Relaxed structures: Be2CuGaTe4

In Be2CuGaTe4, one Te atom in 16 was replaced by Se, Sb or I. All runs used one cell of 32 atoms, in which the atoms and the lattice relaxed.

Be2CuGaTe4 (I-42m), relaxed in r2SCAN (VASP):
{"group": "I-42m", "cell": {"a": 5.848, "c": 11.679}, "sites": [["Be", "4d", 0, 0.5, 0.25], ["Cu", "2a", 0, 0, 0], ["Ga", "2b", 0, 0, 0.5], ["Te", "8i", 0.2446, 0.2446, 0.8668]]}

Se substituting for Te in Be2CuGaTe4 (I-42m), 1 in 16, relaxed in r2SCAN (VASP):
32
Lattice="5.8225 -5.8225 0.0061 -5.8205 -5.8205 0 -0.0051 -5.8153 -11.6178" pbc="T T T"
Cu -0.016 -11.625 -11.6
Ga -2.912 -8.729 -11.611
Te 1.416 -13.057 -10.062
Te 4.39 -10.21 -10.116
Te 1.408 -7.229 -10.068
Te -1.433 -10.208 -10.024
Be -0.018 -14.55 -8.719
Be -2.933 -11.65 -8.674
Be 2.909 -11.623 -8.719
Be 0.009 -8.708 -8.674
Te -1.5 -13.153 -7.325
Te -4.372 -10.142 -7.33
Te 1.512 -10.141 -7.325
Te -1.499 -7.269 -7.33
Ga 0.007 -11.648 -5.809
Cu -2.916 -8.725 -5.805
Cu 2.989 -8.809 -5.702
Ga -0.055 -5.765 -5.735
Te -1.486 -10.155 -4.259
Te -4.338 -7.303 -4.257
Te 1.486 -7.306 -4.26
Se -1.456 -4.364 -4.245
Be -2.823 -5.743 -2.989
Be -0.078 -2.998 -2.989
Be 0.008 -8.729 -2.899
Be 2.908 -5.828 -2.899
Te 1.463 -10.222 -1.576
Te 4.402 -7.283 -1.576
Te -1.417 -7.219 -1.569
Te 1.398 -4.404 -1.569
Cu 0.013 -11.654 -0.044
Ga -2.934 -8.707 -0.032

Se substituting for Te in Be2CuGaTe4 (I-42m), 1 in 16, relaxed in PBEsol (GPAW):
32
Lattice="5.7775 -5.7775 0.0054 -5.7751 -5.7751 0 -0.0043 -5.7709 -11.5319" pbc="T T T"
Cu -0.017 -11.533 -11.513
Ga -2.889 -8.661 -11.522
Te 1.396 -12.946 -9.981
Te 4.366 -10.141 -10.037
Te 1.391 -7.166 -9.987
Te -1.413 -10.137 -9.941
Be -0.018 -14.438 -8.656
Be 2.888 -11.533 -8.656
Be -2.909 -11.56 -8.609
Be 0.01 -8.642 -8.609
Te -1.497 -13.062 -7.278
Te -4.329 -10.056 -7.284
Te 1.511 -10.053 -7.278
Te -1.494 -7.222 -7.284
Ga 0.005 -11.556 -5.767
Cu -2.895 -8.655 -5.763
Cu 2.967 -8.742 -5.662
Ga -0.051 -5.725 -5.694
Te -1.485 -10.066 -4.221
Te -4.297 -7.253 -4.216
Te 1.487 -7.262 -4.224
Se -1.456 -4.319 -4.209
Be -2.803 -5.699 -2.967
Be -0.076 -2.972 -2.967
Be 0.008 -8.662 -2.877
Be 2.887 -5.784 -2.877
Te 1.443 -10.153 -1.57
Te -1.397 -7.153 -1.564
Te 4.377 -7.218 -1.57
Te 1.378 -4.378 -1.564
Ga -2.91 -8.64 -0.034
Cu -5.762 -5.788 -0.047

Sb substituting for Te in Be2CuGaTe4 (I-42m), 1 in 16, relaxed in r2SCAN (VASP):
32
Lattice="5.8024 -5.8024 -0.0117 -5.8345 -5.8345 0 -0.0042 -5.8303 -11.782" pbc="T T T"
Cu -0.01 -5.825 -11.758
Te 1.4 -13.069 -10.231
Te -1.429 -10.24 -10.234
Te 4.382 -10.216 -10.194
Te 1.426 -7.261 -10.22
Be -2.924 -11.657 -8.854
Be -0.012 -8.745 -8.854
Be -0.007 -14.563 -8.843
Be 2.894 -11.662 -8.843
Te -1.498 -13.138 -7.469
Te -4.336 -10.19 -7.471
Te 1.469 -10.17 -7.469
Te -1.479 -7.333 -7.471
Ga -0.017 -11.652 -5.882
Cu -2.929 -8.739 -5.913
Cu 2.897 -8.732 -5.904
Ga -0.101 -5.734 -5.878
Te -1.51 -10.158 -4.331
Te -4.336 -7.333 -4.318
Te 1.472 -7.307 -4.34
Sb -1.531 -4.303 -4.255
Be -0.018 -8.73 -2.957
Be -2.939 -5.813 -2.954
Be 2.895 -5.817 -2.957
Be -0.021 -2.896 -2.954
Te 1.375 -10.218 -1.564
Te -1.446 -7.244 -1.584
Te 4.383 -7.209 -1.564
Te 1.409 -4.389 -1.584
Ga -2.917 -8.752 -0.014
Ga 2.888 -8.722 -0.024
Cu -0.008 -5.827 -0.029

Sb substituting for Te in Be2CuGaTe4 (I-42m), 1 in 16, relaxed in PBEsol (GPAW):
32
Lattice="5.7513 -5.7513 -0.0115 -5.7874 -5.7874 0 -0.0065 -5.7809 -11.7021" pbc="T T T"
Cu -0.013 -5.775 -11.676
Te 1.374 -12.949 -10.154
Te -1.412 -10.162 -10.158
Te 4.35 -10.138 -10.112
Te 1.404 -7.192 -10.144
Be -0.011 -14.439 -8.782
Be -2.902 -11.561 -8.796
Be 2.864 -11.564 -8.782
Be -0.014 -8.673 -8.796
Te -1.5 -13.037 -7.425
Te -4.294 -10.099 -7.424
Te 1.462 -10.075 -7.425
Te -1.476 -7.281 -7.424
Cu -2.906 -8.669 -5.871
Cu 2.872 -8.659 -5.872
Ga -0.021 -11.553 -5.844
Ga -0.108 -5.68 -5.836
Te -1.51 -10.065 -4.294
Te -4.293 -7.282 -4.282
Te 1.465 -7.253 -4.31
Sb -1.53 -4.257 -4.21
Be -0.019 -8.654 -2.941
Be -2.92 -5.768 -2.931
Be 2.867 -5.768 -2.941
Be -0.019 -2.867 -2.931
Te 1.348 -10.14 -1.56
Te -1.427 -7.173 -1.582
Te 4.353 -7.136 -1.56
Te 1.386 -4.36 -1.582
Ga -2.892 -8.683 -0.015
Ga 2.859 -8.646 -0.025
Cu -0.01 -5.777 -0.028

I substituting for Te in Be2CuGaTe4 (I-42m), 1 in 16, relaxed in r2SCAN (VASP):
32
Lattice="5.846 -5.846 -0.0414 -5.8625 -5.8625 0 0.0334 -5.8959 -11.8438" pbc="T T T"
Ga -2.888 -8.837 -11.823
Ga 2.956 -8.818 -11.839
Cu 0.026 -5.889 -11.763
Te 1.437 -13.162 -10.348
Te -1.356 -10.369 -10.343
Te 4.444 -10.306 -10.263
Te 1.473 -7.335 -10.253
Be 0.063 -14.667 -8.942
Be 2.942 -11.788 -8.942
Be -2.86 -11.742 -8.934
Be 0.017 -8.865 -8.934
Te -4.235 -10.206 -7.603
Te -1.519 -7.49 -7.603
Te -1.451 -13.251 -7.533
Te 1.526 -10.274 -7.533
Ga 0.035 -5.898 -6.08
Ga -0.011 -11.714 -5.96
Cu 2.8 -8.662 -6.044
Cu -2.916 -8.809 -5.92
Te -1.489 -10.236 -4.366
Te -4.354 -7.371 -4.352
Te 1.497 -7.36 -4.306
I -1.577 -4.285 -4.191
Be 0.002 -8.805 -2.992
Be 2.943 -5.864 -2.992
Be -3.045 -5.913 -2.84
Be 0.05 -2.818 -2.84
Te 1.379 -10.285 -1.553
Te -1.447 -7.315 -1.61
Te 4.423 -7.241 -1.553
Te 1.453 -4.415 -1.61
Cu 0.003 -5.866 -0.104

I substituting for Te in Be2CuGaTe4 (I-42m), 1 in 16, relaxed in PBEsol (GPAW):
32
Lattice="5.7991 -5.7991 -0.0343 -5.815 -5.815 0 0.0265 -5.8415 -11.7487" pbc="T T T"
Ga -2.872 -8.758 -11.723
Ga 2.919 -8.734 -11.74
Cu 0.021 -5.836 -11.673
Te 1.406 -13.036 -10.251
Te -1.343 -10.287 -10.246
Te 4.409 -10.224 -10.17
Te 1.44 -7.255 -10.152
Be 0.046 -14.536 -8.865
Be 2.906 -11.676 -8.865
Be -2.844 -11.64 -8.854
Be 0.01 -8.786 -8.854
Te -1.457 -13.145 -7.473
Te 1.515 -10.173 -7.473
Te -4.199 -10.097 -7.544
Te -1.533 -7.431 -7.544
Cu 2.787 -8.602 -5.976
Ga 0.053 -5.868 -6.04
Ga -0.014 -11.616 -5.906
Cu -2.896 -8.734 -5.859
Te -1.488 -10.142 -4.316
Te -4.314 -7.316 -4.312
Te 1.495 -7.31 -4.251
I -1.556 -4.259 -4.184
Be -0.001 -8.737 -2.957
Be 2.922 -5.814 -2.957
Be -3.009 -5.857 -2.831
Be 0.042 -2.806 -2.831
Te -1.427 -7.247 -1.604
Te 1.432 -4.388 -1.604
Te 1.363 -10.211 -1.542
Te 4.396 -7.178 -1.542
Cu 0.001 -5.817 -0.103
